Relaxed surfaces of Mg2SiO4 (Pmma)

Miller indices refer to the conventional cell with roughly a = 5.7 Å, b = 8.6 Å, c = 8.2 Å. A slab's termination, or an adsorbate's site, needn't be the most stable one. Unless it was free, the lattice is the bulk crystal's, which may come from another functional.

A (001) slab (24 Mg, 48 O and 12 Si atoms), relaxed in r2SCAN:
84
Lattice="5.7011 0 0 0 8.5654 0 0 0 30.6818" pbc="T T F"
O 4.24 2.546 7.04
O 4.24 6.019 7.04
O 4.242 0 7.444
Mg 4.243 4.283 7.573
Si 4.242 1.444 8.161
Si 4.242 7.121 8.161
Mg 1.391 0 9.007
O 2.835 1.482 9.088
O 5.649 1.483 9.087
O 2.835 7.084 9.088
O 5.649 7.083 9.087
O 2.936 4.283 9.235
O 5.549 4.283 9.234
Mg 1.392 2.904 9.274
Mg 1.392 5.661 9.274
Si 4.242 4.283 10.285
O 1.391 0 11.003
Mg 2.818 1.396 11.227
Mg 5.666 1.396 11.227
O 4.242 2.925 11.211
O 4.242 5.64 11.211
Mg 2.818 7.17 11.227
Mg 5.666 7.169 11.227
O 1.392 2.944 11.32
O 1.392 5.621 11.32
O 4.242 0 11.494
Si 1.392 4.283 12.293
Mg 4.242 2.852 13.261
O 0.037 4.283 13.27
O 2.746 4.283 13.27
Mg 4.242 5.714 13.261
O 0.025 1.457 13.364
O 2.758 1.457 13.364
O 0.025 7.108 13.364
O 2.758 7.108 13.364
Mg 4.242 0 13.525
Si 1.392 1.492 14.253
Si 1.392 7.073 14.253
O 1.392 0 15.079
O 1.392 2.765 15.309
Mg 2.817 4.283 15.341
Mg 5.667 4.283 15.341
O 1.392 5.8 15.309
O 4.242 2.765 15.373
O 4.242 5.8 15.373
O 4.242 0 15.603
Si 4.242 1.492 16.429
Si 4.242 7.073 16.429
Mg 1.392 0 17.157
O 2.875 1.457 17.318
O 5.609 1.457 17.318
O 2.875 7.108 17.318
O 5.609 7.108 17.318
Mg 1.392 2.852 17.42
O 2.888 4.283 17.411
O 5.596 4.283 17.412
Mg 1.392 5.714 17.42
Si 4.242 4.283 18.389
O 1.392 0 19.188
O 4.242 2.944 19.361
O 4.242 5.621 19.361
Mg 2.815 1.396 19.455
Mg 5.669 1.396 19.455
O 1.392 2.925 19.471
O 1.392 5.64 19.471
Mg 2.815 7.169 19.455
Mg 5.669 7.17 19.455
O 4.242 0 19.679
Si 1.392 4.283 20.396
Mg 4.242 2.904 21.408
O 0.085 4.283 21.447
O 2.698 4.283 21.447
Mg 4.242 5.661 21.408
O 2.798 1.483 21.595
O 5.686 1.482 21.594
O 2.798 7.083 21.595
O 5.686 7.084 21.594
Mg 4.242 0 21.675
Si 1.391 1.444 22.52
Si 1.391 7.121 22.52
Mg 1.393 4.283 23.108
O 1.392 0 23.238
O 1.39 2.546 23.642
O 1.39 6.019 23.642

A (001) slab (24 Mg, 48 O and 12 Si atoms), relaxed in r2SCAN with the first 31 atoms held:
84
Lattice="5.7011 0 0 0 8.5654 0 0 0 29.7166" pbc="T T F"
O 1.425 0 12.015
O 1.425 2.767 12.252
O 4.276 2.767 12.307
Mg 0 4.283 12.28
Mg 2.851 4.283 12.28
O 1.425 5.798 12.252
O 4.276 5.798 12.307
O 4.276 0 12.544
Si 4.276 1.497 13.364
Si 4.276 7.069 13.364
Mg 1.425 0 14.083
O 2.908 1.46 14.252
O 5.643 1.46 14.252
O 2.908 7.106 14.252
O 5.643 7.106 14.252
Mg 1.425 2.862 14.376
O 2.923 4.283 14.356
O 5.628 4.283 14.356
Mg 1.425 5.704 14.376
Si 4.276 4.283 15.341
O 1.425 0 16.104
O 4.276 2.934 16.299
O 4.276 5.631 16.299
Mg 0 1.395 16.37
Mg 2.851 1.395 16.37
O 1.425 2.934 16.442
O 1.425 5.631 16.442
Mg 0 7.17 16.37
Mg 2.851 7.17 16.37
O 4.276 0 16.637
Si 1.425 4.283 17.399
Si 4.276 4.283 7.172
O 1.425 0 7.812
O 4.276 2.888 8.11
O 4.276 5.677 8.11
Mg 0.07 1.42 8.209
Mg 2.78 1.42 8.209
Mg 0.07 7.146 8.209
Mg 2.78 7.146 8.209
O 4.276 0 8.334
O 1.425 2.928 8.323
O 1.425 5.638 8.323
Si 1.425 4.283 9.229
Mg 4.276 2.859 10.201
O 0.056 4.283 10.222
O 2.794 4.283 10.222
Mg 4.276 5.706 10.201
O 0.055 1.44 10.307
O 2.795 1.44 10.307
O 0.055 7.126 10.307
O 2.795 7.126 10.307
Mg 4.276 0 10.452
Si 1.425 1.495 11.198
Si 1.425 7.071 11.198
Mg 4.276 2.871 18.38
O 0.076 4.283 18.399
O 2.775 4.283 18.399
Mg 4.276 5.694 18.38
O 0.044 1.464 18.468
O 2.807 1.464 18.468
O 0.044 7.102 18.468
O 2.807 7.102 18.468
Mg 4.276 0 18.66
Si 1.425 1.486 19.329
Si 1.425 7.08 19.329
O 1.425 0 20.143
O 1.425 2.719 20.392
O 1.425 5.846 20.392
Mg 0.049 4.283 20.503
Mg 2.801 4.283 20.503
O 4.276 2.816 20.631
O 4.276 5.749 20.631
O 4.276 0 20.719
Si 4.276 1.464 21.62
Si 4.276 7.101 21.62
Mg 1.425 0 22.171
O 2.902 1.372 22.467
O 5.649 1.372 22.467
Mg 1.425 2.552 22.462
O 0.639 4.283 22.527
O 2.212 4.283 22.527
Mg 1.425 6.014 22.462
O 2.902 7.193 22.467
O 5.649 7.193 22.467
